Relaxed surfaces of OsHg3Cd8Te12 (P1)

Miller indices refer to the conventional cell with roughly a = 10.3 Å, b = 8.0 Å, c = 10.3 Å, alpha = 82.6°, beta = 84.2°, gamma = 82.6°. A slab's termination, or an adsorbate's site, needn't be the most stable one. Unless it was free, the lattice is the bulk crystal's, which may come from another functional.

A (10-1) slab (32 Cd, 12 Hg, 4 Os and 48 Te atoms), relaxed in r2SCAN+rVV10 with the first 32 atoms held:
96
Lattice="15.1265 0 0 -2.491 15.7786 0 0 0 26.069" pbc="T T F"
Hg 7.372 0.073 11.904
Te 0.365 1.727 11.852
Hg 6.127 7.962 11.904
Te -0.881 9.617 11.852
Cd 3.186 2.083 11.997
Os 14.305 4.033 11.957
Te 7.494 5.475 11.977
Cd 10.286 5.943 12.02
Te 3.332 7.52 11.986
Cd 1.941 9.973 11.997
Os 13.06 11.922 11.957
Te 6.249 13.364 11.977
Cd 9.04 13.832 12.02
Te 2.087 15.409 11.986
Te 11.78 3.521 12.069
Te 10.534 11.41 12.069
Te -0.383 5.549 14
Te -1.628 13.438 14
Cd 14.81 0.258 14.174
Hg 2.392 6.005 14.186
Cd 13.564 8.148 14.174
Hg 1.147 13.894 14.186
Te 7.934 1.554 14.251
Hg 10.67 2.125 14.264
Te 3.867 3.584 14.278
Cd 6.643 4.068 14.292
Te 10.824 7.538 14.261
Te 6.689 9.443 14.251
Hg 9.424 10.014 14.264
Te 2.622 11.473 14.278
Cd 5.397 11.957 14.292
Te 9.578 15.428 14.261
Te 0.564 1.363 7.203
Te 7.49 5.338 7.152
Te 3.441 7.35 7.16
Te -0.682 9.252 7.203
Te 6.244 13.227 7.152
Te 2.195 15.239 7.16
Te 11.676 3.343 7.252
Te 10.43 11.232 7.252
Hg 3.183 1.615 8.033
Hg 10.107 5.483 8.008
Cd 6.073 7.552 7.992
Hg 1.937 9.504 8.033
Hg 8.862 13.372 8.008
Cd 4.827 15.442 7.991
Cd 14.268 3.522 8.208
Cd 13.023 11.412 8.208
Cd 15.084 0.014 9.582
Cd 6.875 4.069 9.576
Cd 2.844 6.098 9.582
Cd 13.838 7.904 9.582
Cd 5.63 11.959 9.576
Cd 1.598 13.988 9.582
Te 8.263 1.606 9.716
Cd 11.071 2.085 9.683
Te 7.017 9.495 9.716
Cd 9.826 9.974 9.683
Te 4.099 3.565 9.769
Te 11.054 7.424 9.754
Te 2.853 11.454 9.769
Te 9.808 15.313 9.754
Te 0.087 5.443 9.978
Te -1.158 13.332 9.978
Te 0.81 1.7 16.366
Te 3.257 7.613 16.416
Te -0.436 9.589 16.366
Te 2.011 15.503 16.417
Te 11.522 3.656 16.483
Cd 14.351 4.014 16.451
Te 10.277 11.545 16.483
Cd 13.105 11.904 16.451
Cd 7.298 0.059 16.606
Cd 6.053 7.948 16.606
Te 7.35 5.388 16.67
Cd 10.168 6.13 16.662
Te 6.104 13.277 16.67
Cd 8.922 14.02 16.662
Cd 4.274 2.543 16.881
Cd 3.028 10.432 16.881
Hg 13.334 7.837 17.962
Hg 12.088 15.727 17.962
Cd 10.567 1.739 18.203
Cd 2.146 5.86 18.208
Cd 9.322 9.629 18.203
Cd 0.9 13.749 18.208
Os 6.243 3.74 18.31
Os 4.998 11.629 18.31
Te 7.824 1.773 18.796
Te -0.456 5.477 18.846
Te 6.579 9.662 18.796
Te -1.702 13.367 18.846
Te 10.801 7.476 19.042
Te 9.555 15.365 19.041
Te 4.104 4.258 19.486
Te 2.859 12.147 19.486

A (011) slab (32 Cd, 12 Hg, 4 Os and 48 Te atoms), relaxed in r2SCAN+rVV10 with the first 44 atoms held:
96
Lattice="10.3684 0 0 0.0304 24.2572 0 0 0 28.5257" pbc="T T F"
Cd 3.952 5.828 11.65
Cd 9.136 11.832 11.576
Cd 3.967 17.956 11.65
Cd 9.151 23.96 11.576
Te 8.028 2.273 11.78
Te 8.044 14.402 11.78
Te 2.995 8.479 11.974
Te 3.01 20.607 11.974
Hg 10.185 3.913 12.599
Os 4.968 10.013 12.612
Hg 10.2 16.041 12.599
Os 4.983 22.142 12.612
Te 3.926 0.252 12.686
Te 3.941 12.38 12.686
Te 9.052 6.489 12.906
Te 9.067 18.618 12.906
Hg 5.891 2.042 13.622
Hg 5.907 14.17 13.622
Hg 0.731 8.238 13.652
Hg 0.746 20.367 13.652
Te 4.941 4.696 14.021
Te 10.139 10.871 14.005
Te 4.957 16.824 14.021
Te 10.154 23 14.005
Cd 1.909 0.403 14.715
Cd 1.924 12.532 14.715
Te 5.955 9.026 14.798
Te 5.97 21.155 14.798
Cd 7.025 6.389 14.874
Cd 7.04 18.517 14.874
Te 0.826 2.995 15.09
Te 0.841 15.124 15.09
Cd 7.984 10.75 15.809
Cd 7.999 22.878 15.809
Cd 2.897 4.722 15.953
Cd 2.913 16.85 15.953
Te 6.968 1.233 16.118
Te 1.814 7.302 16.109
Te 6.983 13.362 16.118
Te 1.83 19.431 16.109
Cd 3.932 9.022 16.778
Cd 3.947 21.151 16.778
Cd 9.047 2.945 16.947
Cd 9.062 15.074 16.947
Te 9.05 2.856 7.503
Te 9.066 14.984 7.503
Te 9.879 7.585 8.542
Te 9.894 19.713 8.542
Cd 10.35 4.874 8.717
Cd 10.366 17.003 8.717
Cd 7.235 3.668 9.329
Te 0.528 11.832 9.346
Cd 7.25 15.796 9.329
Te 0.543 23.961 9.346
Hg 5.169 1.459 9.409
Hg 5.184 13.588 9.409
Te 5.681 5.934 9.467
Te 5.696 18.062 9.467
Cd 1.162 9.23 9.987
Cd 1.177 21.359 9.987
Cd 2.369 1.319 10.507
Cd 7.807 7.446 10.461
Cd 2.384 13.447 10.507
Cd 7.823 19.575 10.461
Te 1.902 4.065 10.709
Te 1.917 16.194 10.709
Te 6.856 10.18 10.941
Te 6.871 22.309 10.941
Te 3.013 11.672 17.178
Te 3.028 23.801 17.178
Te 7.859 5.541 17.415
Te 7.874 17.67 17.415
Cd 9.817 7.542 17.482
Cd 9.832 19.67 17.482
Cd 4.933 1.479 18.127
Cd 4.948 13.607 18.127
Te 8.969 9.989 18.392
Hg 0.518 12.013 18.396
Te 8.984 22.118 18.392
Hg 0.533 24.142 18.396
Te 3.917 4.074 18.519
Te 3.932 16.203 18.519
Os 6.007 5.445 19.164
Te 4.83 7.714 19.182
Os 6.022 17.574 19.164
Te 4.845 19.843 19.182
Te 10.354 2.377 19.404
Te 10.37 14.506 19.404
Hg 6.216 10.055 19.505
Hg 6.231 22.183 19.505
Cd 7.778 2.141 20.315
Cd 7.793 14.27 20.315
Te 5.708 0.37 20.634
Te 5.723 12.499 20.634
Te 6.866 4.617 21.339
Te 6.882 16.746 21.339
